Relaxed structures: I4mm BaSrTi2O6(110) [perovskite (100)] on Pm-3m KMgH3(100)

1 cell of BaSrTi2O6(110) on 2 of KMgH3(100), with [1-1-1] along [011]; the film is strained by +0.8% and +0.2% in the plane and −0.1% along its normal. The learned potential PET-MAD placed the film on the substrate, for up to three pairs of terminations. DFT then relaxed up to 6 Å on each side of the interface, with the rest of the substrate held and the rest of the film rigid, and the same atoms of each slab alone.

The interface (5 Ba, 30 H, 10 K, 10 Mg, 30 O, 5 Sr and 10 Ti atoms), relaxed in r2SCAN+rVV10:
100
Lattice="3.9735 3.9735 0 -3.9735 3.9735 0 0 0 53.76" pbc="T T F"
H 1.977 1.982 7.143
K -0.002 7.941 7.205
Mg -1.986 5.955 9.019
H -0.066 1.938 9.171
H -2.037 3.908 9.175
H 2.034 4.033 9.172
H 0.061 6.008 9.172
Mg 1.986 5.956 9.383
H 1.984 1.985 11.124
K -0.003 3.971 11.12
H 1.984 5.961 11.241
K 0 7.946 11.159
Mg -1.987 1.987 13.153
H 0 1.987 13.153
Mg 1.987 1.987 13.153
H -1.987 3.974 13.153
H 1.987 3.973 13.153
H 0 5.96 13.153
K 0 0 15.14
H -1.987 1.987 15.14
H 1.987 1.987 15.14
K 0 3.974 15.14
Mg -1.987 1.987 17.126
H 0 1.987 17.126
Mg 1.987 1.987 17.126
H -1.987 3.974 17.126
H 1.987 3.973 17.126
H 0 5.96 17.126
K 0 0 19.113
H -1.987 1.987 19.113
H 1.987 1.987 19.113
K 0 3.974 19.113
Mg -1.987 1.987 21.1
H 0 1.987 21.1
Mg 1.987 1.987 21.1
H -1.987 3.974 21.1
H 1.987 3.973 21.1
H 0 5.96 21.1
H 1.99 1.99 23.026
K 0.001 0.001 23.138
K 0.001 3.974 23.096
H 1.985 5.959 23.122
Mg 1.987 1.988 24.895
H 0.044 2.023 25.081
H 1.95 3.933 25.097
H -1.951 4.017 25.081
H -0.041 5.924 25.097
Mg -1.986 1.988 25.17
H -1.93 2.044 27.101
K -0.018 3.956 27.065
O 0.115 2.083 29.002
O 2.007 4.042 28.964
O -1.89 4.089 29.003
Ti 1.901 5.874 28.977
O 0.069 5.98 28.965
Ti 1.935 1.935 29.161
Sr -0.046 3.928 30.894
Ba 3.971 3.97 30.892
O 2.032 2.034 30.977
O -1.921 2.051 30.956
O 0.068 2.025 32.924
O -1.948 4.042 32.922
O 2.034 4.031 32.928
Ti 1.93 5.902 32.903
O 0.058 6.005 32.926
Ti 1.931 1.931 32.976
O -1.952 2.028 34.888
O 2.04 2.039 34.888
Ba -0.006 3.968 34.888
Sr -0.026 7.912 34.888
Ti 1.935 1.944 36.858
O 0.065 2.026 36.863
O -1.934 4.029 36.865
O 2.04 4.029 36.852
Ti 1.934 5.917 36.857
O 0.064 5.999 36.854
O -1.934 2.039 38.829
O 2.022 2.028 38.829
Sr -0.026 3.939 38.828
Ba 3.967 3.968 38.828
Ti 1.934 1.944 40.798
O 0.064 2.026 40.795
O -1.934 4.029 40.793
O 2.039 4.029 40.806
Ti 1.935 5.917 40.799
O 0.064 6 40.803
Sr 3.941 3.945 42.728
Ba -0.005 3.968 42.724
O -1.92 6.023 42.747
O -1.955 2.015 42.752
O 0.04 2 44.724
O -1.97 4.01 44.725
Ti 1.952 1.952 44.773
O 2.011 4.01 44.767
Ti 1.954 5.93 44.772
O 0.04 5.981 44.767
Sr -0.036 3.936 46.387
O -1.901 2.07 46.661
O -1.97 5.975 46.665
Ba -0.009 7.936 46.669

The strained slab of I4mm BaSrTi2O6(110) [perovskite (100)] alone (5 Ba, 30 O, 5 Sr and 10 Ti atoms), relaxed in r2SCAN+rVV10:
50
Lattice="3.9735 3.9735 0 -3.9735 3.9735 0 0 0 30.72" pbc="T T F"
O 0.107 2.078 6.535
O -1.897 4.081 6.537
O 2.038 4.077 6.532
O 0.103 6.011 6.533
Ti 1.929 1.931 6.633
Ti 1.923 5.897 6.632
Sr -0.025 3.95 8.335
Ba 3.972 3.973 8.422
O -1.928 2.045 8.483
O 2.029 2.033 8.485
Ti 1.927 1.929 10.472
O 0.066 2.027 10.454
O -1.945 4.041 10.451
O 2.038 4.042 10.464
Ti 1.929 5.903 10.471
O 0.067 6.013 10.463
O -1.952 2.03 12.414
O 2.04 2.041 12.414
Ba -0.006 3.97 12.413
Sr -0.026 7.915 12.413
Ti 1.935 1.946 14.384
O 0.065 2.028 14.388
O -1.934 4.031 14.39
O 2.04 4.031 14.377
Ti 1.934 5.919 14.382
O 0.064 6.002 14.38
O -1.934 2.041 16.354
O 2.022 2.03 16.354
Sr -0.026 3.941 16.354
Ba 3.967 3.97 16.354
Ti 1.934 1.946 18.323
O 0.064 2.028 18.32
O -1.934 4.031 18.318
O 2.039 4.031 18.331
Ti 1.935 5.919 18.324
O 0.065 6.002 18.329
Ba -0.005 3.97 20.249
O -1.955 2.017 20.277
Sr 3.941 3.947 20.253
O -1.92 6.025 20.272
O 0.04 2.002 22.249
Ti 1.952 1.954 22.298
O -1.97 4.012 22.25
O 2.011 4.012 22.293
Ti 1.954 5.932 22.297
O 0.04 5.983 22.292
Sr -0.036 3.938 23.912
O 2.004 2.004 24.19
O -1.901 2.072 24.187
Ba 3.964 3.965 24.194

The interface (5 Ba, 30 H, 10 K, 10 Mg, 30 O, 5 Sr and 10 Ti atoms), relaxed in r2SCAN+rVV10:
100
Lattice="3.9735 3.9735 0 -3.9735 3.9735 0 0 0 53.76" pbc="T T F"
H 1.977 1.982 6.866
K -0.002 7.941 6.928
Mg -1.986 5.955 8.742
H -0.066 1.938 8.894
H -2.037 3.908 8.897
H 2.034 4.033 8.895
H 0.061 6.008 8.895
Mg 1.986 5.956 9.106
H 1.984 1.985 10.847
K -0.003 3.971 10.843
K 0 7.946 10.882
H 1.984 5.961 10.964
Mg -1.987 1.987 12.876
H 0 1.987 12.876
Mg 1.987 1.987 12.876
H -1.987 3.974 12.876
H 1.987 3.973 12.876
H 0 5.96 12.876
K 0 0 14.863
H -1.987 1.987 14.863
H 1.987 1.987 14.863
K 0 3.974 14.863
Mg -1.987 1.987 16.849
H 0 1.987 16.849
Mg 1.987 1.987 16.849
H -1.987 3.974 16.849
H 1.987 3.973 16.849
H 0 5.96 16.849
K 0 0 18.836
H -1.987 1.987 18.836
H 1.987 1.987 18.836
K 0 3.974 18.836
Mg -1.987 1.987 20.823
H 0 1.987 20.823
Mg 1.987 1.987 20.823
H -1.987 3.974 20.823
H 1.987 3.973 20.823
H 0 5.96 20.823
H -1.986 5.958 22.734
K 0 3.971 22.812
H 1.987 5.959 22.858
K 0.001 7.945 22.862
Mg -1.985 5.957 24.586
H 0.058 2.021 24.815
H 1.948 3.912 24.813
H -1.948 4.027 24.819
H -0.057 5.917 24.817
Mg 1.986 5.955 24.954
K 0 3.963 26.71
H 1.988 5.951 26.853
O 0.028 3.971 29.252
Ba -2.024 5.896 29.327
O -0.001 7.906 29.303
Sr 1.943 5.893 29.475
O 0.003 1.969 31.191
O -1.971 3.945 31.194
Ti -0.052 3.897 31.192
O 1.989 3.925 31.21
O -0.016 5.928 31.212
Ti -0.059 7.862 31.166
O 0.004 3.941 33.182
O -3.946 3.967 33.197
Sr -2.047 5.876 33.22
Ba 1.954 5.898 33.212
O 0.022 1.981 35.14
Ti -0.083 3.869 35.145
O -1.953 3.951 35.143
Ti -0.083 7.842 35.146
O 2.02 3.951 35.151
O 0.022 5.954 35.153
O 0.022 3.964 37.117
Ba -2.024 5.893 37.117
Sr 1.93 5.864 37.117
O 0.004 7.926 37.117
O 0.022 1.981 39.094
Ti -0.083 3.869 39.087
O -1.953 3.951 39.092
O 2.02 3.951 39.083
O 0.022 5.954 39.081
Ti -0.083 7.842 39.086
O -3.951 3.964 41.058
O 0.004 3.953 41.058
Sr -2.043 5.864 41.057
Ba 1.95 5.893 41.057
O 0.024 1.993 43.005
Ti -0.09 3.855 42.996
O -1.945 3.962 43.008
O 2.028 3.952 43.017
O 0.013 5.967 43.02
Ti -0.092 7.828 42.996
O 0.025 3.964 44.983
Ba -2.022 5.892 45.039
O 0.012 7.929 44.981
Sr 1.928 5.871 45.127
Ti -0.095 3.847 46.838
Ti -0.09 7.827 46.835
O 0.021 2.025 46.946
O -1.913 3.957 46.943
O 2.065 4 46.941
O 0.059 6.002 46.94

The strained slab of I4mm BaSrTi2O6(110) [perovskite (100)] alone (5 Ba, 30 O, 5 Sr and 10 Ti atoms), relaxed in r2SCAN+rVV10:
50
Lattice="3.9735 3.9735 0 -3.9735 3.9735 0 0 0 30.72" pbc="T T F"
O 0.05 3.986 6.527
Ba -2.023 5.892 6.524
O -0.003 7.886 6.525
Sr 1.922 5.872 6.8
O -0.003 1.955 8.43
O -1.975 3.933 8.435
Ti -0.057 3.888 8.421
Ti -0.06 7.857 8.421
O 1.998 3.921 8.467
O -0.011 5.929 8.472
O 0.007 3.933 10.437
O -3.941 3.965 10.441
Sr -2.045 5.873 10.462
Ba 1.956 5.894 10.472
O 0.025 1.976 12.389
O -1.95 3.947 12.392
Ti -0.08 3.864 12.394
O 2.024 3.947 12.4
O 0.025 5.949 12.402
Ti -0.08 7.838 12.395
O 0.025 3.96 14.366
Ba -2.02 5.889 14.366
Sr 1.934 5.859 14.366
O 0.007 7.922 14.366
O 0.025 1.976 16.343
O -1.95 3.947 16.341
Ti -0.079 3.864 16.336
O 2.023 3.946 16.332
O 0.025 5.95 16.33
Ti -0.08 7.838 16.335
O 0.007 3.949 18.307
O -3.948 3.96 18.307
Sr -2.04 5.86 18.306
Ba 1.953 5.889 18.306
Ti -0.086 3.85 20.245
Ti -0.089 7.823 20.245
O 0.028 1.989 20.254
O 2.031 3.947 20.266
O -1.942 3.958 20.257
O 0.016 5.962 20.268
O 0.029 3.959 22.232
O 0.015 7.924 22.23
Ba -2.019 5.888 22.288
Sr 1.931 5.867 22.376
Ti -0.092 3.843 24.087
Ti -0.086 7.823 24.084
O 0.025 2.021 24.195
O -1.909 3.952 24.192
O 2.068 3.995 24.19
O 0.062 5.997 24.189
